Relaxed structures from a DFT study of the aqueous equilibrium [NbO(OH)3(H2O)2] + C2H8O7P2 ⇌ [NbO(C2H6O7P2)(OH)(H2O)2] + 2 H2O; ligand, in any protonation state: 1-hydroxyethane-1,1-diphosphonate

They can include metastable forms and fragments. Learned potentials proposed many of the starting structures.

A dissolved species (2 C, 11 H, 1 Nb, 11 O and 2 P atoms, singlet), relaxed in B3LYP-D4 in a continuum of water:
27
pbc="F F F"
Nb 1.243 0.253 1.773
O 1.699 -0.051 -0.151
P 1.163 -0.326 -1.584
O 2.111 -1.047 -2.462
O 0.773 1.081 -2.226
C -0.439 -1.226 -1.337
C -1.189 -1.393 -2.66
O -0.153 -2.479 -0.717
P -1.427 -0.258 -0.123
O -0.665 -0.352 1.21
O -1.618 1.132 -0.639
O -2.833 -0.965 0.049
H -0.564 -1.953 -3.371
H -1.437 -0.419 -3.104
H -2.119 -1.954 -2.489
O 0.155 0.851 3.586
O 2.696 1.446 2.154
O 0.172 2.299 1.115
O 1.819 -1.178 2.541
H -0.015 1.486 -1.797
H 0.193 -3.091 -1.387
H -2.823 -1.84 0.48
H -0.256 1.734 3.594
H 0.591 0.729 4.447
H 2.722 2.381 1.894
H -0.539 2.146 0.451
H 0.741 2.995 0.75

A dissolved species (2 C, 13 H, 1 Nb, 12 O and 2 P atoms, singlet), relaxed in B3LYP-D4 in a continuum of water:
30
pbc="F F F"
Nb 2.098 -0.364 1.226
O -0.731 1.824 -1.003
P -0.95 0.52 -1.739
O 0.267 -0.202 -2.258
O -1.878 0.747 -3.028
C -1.962 -0.593 -0.639
C -1.843 -2.061 -1.052
O -3.321 -0.142 -0.661
P -1.42 -0.369 1.107
O 0.111 -0.571 1.057
O -2.139 -1.234 2.072
O -1.702 1.164 1.436
H -0.81 -2.418 -0.95
H -2.149 -2.179 -2.103
H -2.499 -2.679 -0.422
O 3.871 0.34 1.022
O 2.089 -1.045 -0.771
O 1.7 0.737 3.064
O 2.5 -1.791 2.102
O 1.503 1.78 0.469
H -2.638 1.337 -2.883
H -3.739 -0.447 -1.482
H -1.398 1.729 0.679
H 4.107 1.15 0.542
H 2.927 -1.066 -1.262
H 1.332 -0.694 -1.405
H 2.223 0.556 3.864
H 1.581 1.701 2.999
H 2.168 2.401 0.136
H 0.702 1.868 -0.117

A dissolved species (2 C, 9 H, 1 Nb, 10 O and 2 P atoms, singlet), relaxed in B3LYP-D4 in a continuum of water:
24
pbc="F F F"
Nb -2.048 -0.424 -0.509
O 0.894 -0.024 2.597
P 0.628 -0.869 1.282
O -0.9 -1.022 1.101
O 1.422 -2.127 1.324
C 1.094 0.164 -0.186
C 2.441 0.855 -0.06
O 0 1.086 -0.392
P 0.939 -0.902 -1.697
O -0.595 -1.21 -1.666
O 1.726 -2.237 -1.378
O 1.426 -0.284 -2.947
H 2.433 1.539 0.801
H 2.66 1.426 -0.973
H 3.236 0.111 0.093
O -2.704 0.932 -1.684
O -2.77 0.874 1.094
O -3.278 -1.619 -0.598
H 0.273 0.709 2.762
H 0.034 1.82 0.246
H 1.687 -2.493 -0.417
H -2.256 1.789 -1.783
H -3.607 1.357 0.98
H -2.738 0.549 2.011

A dissolved species (2 C, 11 H, 1 Nb, 11 O and 2 P atoms, singlet), relaxed in B3LYP-D4 in a continuum of water:
27
pbc="F F F"
Nb 1.337 0.197 1.77
O 1.756 0.028 -0.168
P 1.227 -0.298 -1.597
O 2.196 -1.009 -2.459
O 0.795 1.083 -2.262
C -0.344 -1.244 -1.321
C -1.115 -1.431 -2.63
O -0.008 -2.487 -0.713
P -1.335 -0.297 -0.092
O -0.581 -0.408 1.242
O -1.521 1.095 -0.608
O -2.682 -1.088 0.177
H -0.49 -1.98 -3.352
H -1.395 -0.466 -3.073
H -2.027 -2.015 -2.44
O 0.177 0.739 3.565
O 2.704 1.41 2.35
O 0.367 2.31 1.019
O 1.961 -1.275 2.411
H 0.003 1.473 -1.825
H 0.367 -3.076 -1.389
H -3.363 -1.007 -0.515
H -0.787 0.828 3.459
H 0.478 1.503 4.088
H 2.637 2.368 2.201
H 0.054 2.9 1.722
H -0.409 2.145 0.438

A dissolved species (2 C, 11 H, 1 Nb, 11 O and 2 P atoms, singlet), relaxed in B3LYP-D4 in a continuum of water:
27
pbc="F F F"
Nb -0.274 -2.206 0.661
O -1.3 -1.215 -0.722
P -1.374 0.078 -1.593
O -0.523 -0.189 -2.905
O -2.753 0.499 -1.921
C -0.39 1.345 -0.667
C -0.338 2.658 -1.45
O -1.065 1.52 0.588
P 1.305 0.633 -0.396
O 1.148 -0.496 0.613
O 1.88 0.289 -1.734
O 2.191 1.789 0.258
H 0.186 2.529 -2.406
H 0.199 3.415 -0.859
H -1.357 3.02 -1.648
O -1.318 -3.496 1.142
O -1.316 -0.743 2.005
O 0.917 -3.154 -0.494
O 0.957 -2.5 2.431
H 0.457 -0.154 -2.727
H -0.734 2.321 1.028
H 2.043 1.937 1.209
H -1.052 -0.719 2.939
H -1.236 0.181 1.647
H 1.635 -2.675 -0.944
H 1.542 -1.773 2.711
H 0.57 -2.895 3.232

A dissolved species (2 C, 11 H, 1 Nb, 11 O and 2 P atoms, singlet), relaxed in B3LYP-D4 in a continuum of water:
27
pbc="F F F"
Nb -0.304 -2.191 0.646
O -1.27 -1.208 -0.785
P -1.311 0.091 -1.651
O -0.372 -0.152 -2.907
O -2.673 0.491 -2.063
C -0.409 1.368 -0.658
C -0.336 2.687 -1.428
O -1.159 1.521 0.558
P 1.28 0.689 -0.291
O 1.088 -0.46 0.688
O 1.946 0.379 -1.595
O 2.095 1.852 0.438
H 0.244 2.575 -2.353
H 0.151 3.45 -0.802
H -1.349 3.032 -1.682
O -1.346 -3.501 1.077
O -1.431 -0.757 1.948
O 0.958 -3.119 -0.447
O 0.829 -2.446 2.491
H 0.594 -0.095 -2.668
H -0.867 2.325 1.02
H 1.89 1.97 1.382
H -1.353 0.172 1.6
H -1.211 -0.736 2.893
H 1.694 -2.627 -0.851
H 0.945 -3.335 2.867
H 1.676 -1.973 2.571

A dissolved species (2 C, 11 H, 1 Nb, 11 O and 2 P atoms, singlet), relaxed in B3LYP-D4 in a continuum of water:
27
pbc="F F F"
Nb -0.405 -1.538 -1.599
O -1.19 -1.054 0.213
P -1.066 -0.231 1.517
O -2.539 0.229 1.909
O -0.444 -0.922 2.668
C -0.177 1.322 1.045
C 0.238 2.109 2.288
O -1.091 2.052 0.221
P 1.272 0.857 0.004
O 0.673 0.184 -1.25
O 2.26 0.015 0.737
O 1.958 2.214 -0.456
H -0.642 2.319 2.913
H 0.972 1.55 2.883
H 0.688 3.066 1.983
O 1.286 -2.367 -0.249
O -1.009 -3.32 -1.45
O -1.837 -0.777 -2.558
O 0.793 -1.807 -3.043
H 1.433 2.782 -1.048
H -0.824 2.985 0.201
H 1.827 -1.662 0.187
H -0.759 -4.041 -0.85
H 1.56 -1.277 -3.313
H -3.047 0.655 1.195
H 1.912 -2.956 -0.7
H -1.844 -0.386 -3.447

A dissolved species (2 C, 11 H, 1 Nb, 11 O and 2 P atoms, singlet), relaxed in B3LYP-D4 in a continuum of water:
27
pbc="F F F"
Nb 0.72 0.234 2.269
O -0.515 -1.076 1.028
P -1.017 -1.257 -0.371
O -2.357 -0.494 -0.692
O -1.353 -2.77 -0.585
C 0.239 -0.651 -1.57
C 1.479 -1.542 -1.539
O -0.287 -0.662 -2.89
P 0.592 1.079 -1.009
O -0.706 1.827 -1.043
O 1.709 1.671 -1.964
O 1.26 0.962 0.357
H 1.887 -1.619 -0.523
H 2.248 -1.116 -2.199
H 1.22 -2.548 -1.898
O -1.116 1.757 1.735
O 2.006 -0.899 2.506
O -0.453 -0.279 3.726
O 1.532 1.808 3.053
H -2.217 0.475 -0.814
H -1.797 -3.017 -1.417
H -1.021 -0.031 -2.98
H 1.393 1.977 -2.834
H -2 1.436 1.973
H -1.162 1.965 0.776
H -1.324 0.129 3.853
H 1.039 2.644 3.051

A dissolved species (2 C, 13 H, 1 Nb, 12 O and 2 P atoms, singlet), relaxed in B3LYP-D4 in a continuum of water:
30
pbc="F F F"
Nb 1.883 0.771 -1.387
O 0.023 0.053 -1.434
P -1.394 -0.368 -1.025
O -1.932 -1.579 -1.703
O -2.23 0.96 -1.29
C -1.434 -0.683 0.796
C -2.886 -0.693 1.289
O -0.673 0.326 1.461
P -0.634 -2.32 1.144
O 0.758 -2.316 0.434
O -0.619 -2.627 2.592
O -1.486 -3.393 0.34
H -2.904 -0.913 2.367
H -3.483 -1.452 0.767
H -3.34 0.295 1.124
O 1.651 2.427 -2.37
O 3.782 1.722 -0.708
O 2.632 -0.167 -2.63
O 2.308 -0.317 0.262
O 0.996 2.137 0.398
H -3.197 0.863 -1.241
H -0.89 0.333 2.408
H 1.368 -1.477 0.44
H -1.72 -3.06 -0.562
H 1.468 3.29 -1.967
H 4.009 2.581 -1.103
H 3.905 1.814 0.252
H 3.2 -0.689 0.346
H 0.494 2.921 0.126
H 0.348 1.562 0.872

A dissolved species (2 C, 13 H, 1 Nb, 12 O and 2 P atoms, singlet), relaxed in B3LYP-D4 in a continuum of water:
30
pbc="F F F"
Nb 1.851 0.758 -1.46
O -0.037 0.131 -1.42
P -1.443 -0.344 -1.037
O -1.921 -1.591 -1.693
O -2.327 0.94 -1.357
C -1.499 -0.605 0.79
C -2.954 -0.61 1.273
O -0.753 0.433 1.425
P -0.693 -2.227 1.188
O 0.681 -2.267 0.449
O -0.654 -2.474 2.647
O -1.566 -3.329 0.445
H -3.548 -1.374 0.754
H -3.405 0.376 1.093
H -2.982 -0.819 2.352
O 1.621 2.446 -2.391
O 3.776 1.685 -0.837
O 2.514 -0.176 -2.752
O 2.337 -0.383 0.143
O 1.032 2.146 0.349
H -3.29 0.797 -1.347
H -0.945 0.443 2.377
H 1.324 -1.453 0.407
H -1.778 -3.045 -0.479
H 1.402 3.253 -1.897
H 4.079 1.539 0.075
H 3.915 2.627 -1.038
H 3.178 -0.865 0.099
H 1.707 2.396 0.999
H 0.378 1.592 0.839

A dissolved species with 12 outer waters (2 C, 35 H, 1 Nb, 23 O and 2 P atoms, singlet), relaxed in B3LYP-D4 in a continuum of water:
63
pbc="F F F"
Nb 0.42 0.312 0.949
O 0.772 0.488 -1.039
P 0.159 0.364 -2.452
O 1.138 -0.047 -3.499
O -0.48 1.773 -2.838
C -1.271 -0.801 -2.296
C -2.083 -0.865 -3.594
O -0.767 -2.078 -1.917
P -2.298 -0.157 -0.9
O -1.426 -0.379 0.358
O -2.583 1.292 -1.187
O -3.583 -1.014 -0.776
H -1.44 -1.185 -4.427
H -2.519 0.112 -3.845
H -2.895 -1.596 -3.476
O -0.505 0.348 2.89
O 1.775 1.581 1.433
O -0.878 2.286 0.791
O 1.23 -1.177 1.326
H -1.298 1.939 -2.297
H -0.216 -2.453 -2.652
H -3.588 -1.817 -0.057
H -0.978 1.167 3.115
H 0.12 0.084 3.707
H 1.657 2.559 1.296
H -1.542 2.242 0.07
H -0.339 3.105 0.687
O -3.575 -2.865 0.864
H -3.219 -2.485 1.703
H -2.828 -3.431 0.523
O 2.421 5.084 -1.255
H 2.103 4.608 -2.07
H 2.262 6.024 -1.432
O 1.562 3.747 -3.442
H 0.772 3.222 -3.215
H 2.226 3.062 -3.697
O 3.262 0.773 3.619
H 3.644 1.542 4.069
H 2.811 1.137 2.821
O 1.248 -3.002 4.751
H 0.764 -3.439 5.468
H 0.778 -3.265 3.924
O -0.068 -3.401 2.327
H -0.89 -2.959 2.641
H 0.449 -2.663 1.931
O 0.97 -2.796 -3.885
H 1.181 -1.838 -3.945
H 0.554 -3.017 -4.732
O 1.099 4.137 0.876
H 1.1 4.818 1.565
H 1.573 4.53 0.091
O 3.251 1.635 -4.046
H 2.54 0.967 -3.896
H 3.477 1.555 -4.985
O -2.292 -1.885 3.092
H -1.804 -1.038 3.032
H -2.627 -1.935 4
O 1.02 -0.28 4.761
H 1.11 -1.268 4.788
H 1.893 0.068 4.444
O -1.376 -4.104 -0.079
H -1.144 -3.378 -0.699
H -0.824 -3.945 0.719

A dissolved species with 12 outer waters (2 C, 35 H, 1 Nb, 23 O and 2 P atoms, singlet), relaxed in B3LYP-D4 in a continuum of water:
63
pbc="F F F"
Nb 1.484 -0.191 0.226
O 1.875 0.01 -1.725
P 1.589 -0.553 -3.148
O 2.596 -1.53 -3.642
O 1.464 0.672 -4.114
C -0.053 -1.43 -3.077
C -0.762 -1.36 -4.435
O 0.221 -2.788 -2.707
P -1.14 -0.803 -1.731
O -0.328 -0.91 -0.426
O -1.614 0.59 -2.04
O -2.331 -1.809 -1.613
H -0.101 -1.747 -5.225
H -1.043 -0.329 -4.687
H -1.671 -1.979 -4.406
O 0.486 -0.234 2.133
O 2.726 1.104 0.887
O 0.142 1.747 0.003
O 2.266 -1.714 0.572
H 0.824 1.439 -3.824
H 1.047 -3.058 -3.145
H -2.238 -2.506 -0.834
H 0.193 0.624 2.578
H 0.935 -0.839 2.795
H 2.449 1.965 1.318
H -0.616 1.566 -0.582
H 0.605 2.519 -0.413
O -2.846 1.38 2.112
H -3.044 1.607 1.171
H -2.724 0.404 2.118
O 1.86 -2.032 3.471
H 2.244 -2.291 2.612
H 1.325 -2.794 3.746
O 1.827 3.295 2.122
H 0.988 2.937 2.493
H 2.359 3.542 2.894
O -2.377 -2.141 4.815
H -1.97 -3.006 4.986
H -1.913 -1.534 5.413
O -2.082 -3.379 0.343
H -1.128 -3.64 0.373
H -2.173 -2.715 1.074
O -0.145 2.481 -3.371
H 0.35 2.993 -2.69
H -0.751 1.887 -2.867
O 1.387 3.678 -1.411
H 2.335 3.386 -1.406
H 1.384 4.609 -1.143
O -0.443 2.002 3.117
H -1.362 1.889 2.738
H -0.554 2.038 4.079
O -2.147 -1.354 2.181
H -1.219 -1.057 2.078
H -2.217 -1.642 3.122
O 0.599 -4.021 0.463
H 1.18 -3.23 0.498
H 0.815 -4.524 1.262
O -3.425 1.989 -0.522
H -4.328 1.724 -0.753
H -2.841 1.445 -1.102
O 3.856 2.551 -1.282
H 4.573 3.103 -0.935
H 3.604 1.964 -0.537

A dissolved species with 12 outer waters (2 C, 35 H, 1 Nb, 23 O and 2 P atoms, singlet), relaxed in B3LYP-D4 in a continuum of water:
63
pbc="F F F"
Nb -0.244 -1.289 0.146
O -0.438 -0.763 2.068
P -0.337 0.28 3.215
O -1.813 0.414 3.77
O 0.62 -0.058 4.297
C 0.058 1.91 2.411
C 0.679 2.874 3.429
O -1.124 2.464 1.834
P 1.218 1.627 1.004
O 0.493 0.729 -0.013
O 2.496 1.039 1.525
O 1.459 3.029 0.34
H 0.003 3.01 4.286
H 1.638 2.494 3.802
H 0.842 3.851 2.953
O 1.81 -1.665 0.922
O -0.775 -3.048 0.383
O -1.938 -0.602 -0.41
O 0.601 -1.524 -1.56
H 0.756 3.341 -0.343
H -1.74 2.778 2.546
H 2.283 -0.856 1.215
H -1.033 -3.742 -0.333
H 1.49 -1.118 -1.83
H -2.532 0.207 3.078
H 2.428 -2.21 0.348
H -2.097 0.373 -0.58
O 2.806 -0.412 -2.404
H 3.398 -0.121 -1.664
H 2.343 0.399 -2.696
O -2.795 -2.339 -2.531
H -2.224 -1.884 -3.185
H -2.679 -1.781 -1.734
O -3.576 -0.201 1.957
H -3.062 -0.42 1.15
H -4.128 0.555 1.703
O 0.728 1.503 -2.74
H 0.616 1.18 -1.819
H 0.15 0.916 -3.266
O 3.317 -3.278 -0.542
H 3.987 -2.81 -1.064
H 2.695 -3.652 -1.206
O -1.429 -4.555 -1.576
H -0.548 -4.571 -2.011
H -1.931 -3.833 -2.032
O -2.785 3.161 3.874
H -3.72 3.226 3.626
H -2.684 2.262 4.236
O -0.786 -0.756 -3.816
H -0.345 -1.123 -4.598
H -0.28 -1.11 -3.048
O 4.414 0.423 -0.347
H 4.937 -0.303 0.025
H 3.774 0.668 0.365
O -0.254 3.726 -1.463
H -1.09 3.289 -1.182
H 0.08 3.109 -2.155
O 1.25 -4.069 -2.308
H 0.96 -3.14 -2.14
H 1.519 -4.089 -3.24
O -2.299 2.032 -0.544
H -3.232 2.292 -0.495
H -1.933 2.161 0.368

A dissolved species with 12 outer waters (2 C, 35 H, 1 Nb, 23 O and 2 P atoms, singlet), relaxed in B3LYP-D4 in a continuum of water:
63
pbc="F F F"
Nb -0.17 -1.234 -0.401
O -0.536 -1.219 1.61
P -0.479 -0.46 2.958
O -1.979 -0.146 3.347
O 0.202 -1.189 4.064
C 0.322 1.185 2.615
C 0.879 1.805 3.9
O -0.637 2.038 1.987
P 1.659 0.899 1.38
O 0.944 0.47 0.083
O 2.609 -0.125 1.921
O 2.352 2.278 1.113
H 0.088 1.896 4.658
H 1.689 1.192 4.316
H 1.269 2.809 3.68
O 1.76 -2.181 0.325
O -0.751 -2.98 -0.645
O -1.732 -0.227 -0.773
O 0.639 -1.047 -2.126
H 2.135 2.743 0.209
H -1.308 2.338 2.651
H 2.188 -1.595 0.999
H -0.37 -3.855 -0.982
H 0.924 -0.162 -2.483
H -2.599 0.012 2.548
H 2.472 -2.328 -0.365
H -1.7 0.635 -1.305
O 1.778 3.446 -1.066
H 0.857 3.714 -0.829
H 1.655 2.766 -1.768
O 3.505 -3.915 -3.624
H 2.568 -3.668 -3.816
H 4.022 -3.554 -4.36
O -1.492 1.992 -2.123
H -2.254 2.267 -2.689
H -1.353 2.702 -1.449
O -3.613 2.731 -3.691
H -4.263 2.016 -3.787
H -3.351 2.945 -4.601
O -0.779 3.724 -0.149
H -1.25 4.523 0.133
H -0.69 3.154 0.653
O 0.349 -5.041 -1.769
H 0.527 -4.523 -2.592
H -0.26 -5.748 -2.031
O 1.049 1.489 -2.942
H 1.222 1.66 -3.88
H 0.094 1.713 -2.796
O 3.816 -2.474 -1.327
H 3.73 -2.983 -2.174
H 4.097 -1.586 -1.594
O -3.495 0.211 1.29
H -3.764 1.14 1.226
H -2.891 0.062 0.52
O -2.486 2.686 3.89
H -2.57 1.737 4.096
H -3.353 2.938 3.536
O 0.876 -3.224 -3.75
H 0.76 -2.389 -3.229
H 0.325 -3.131 -4.541
O -0.991 -3.362 5.261
H -0.58 -2.573 4.834
H -1.667 -2.994 5.85
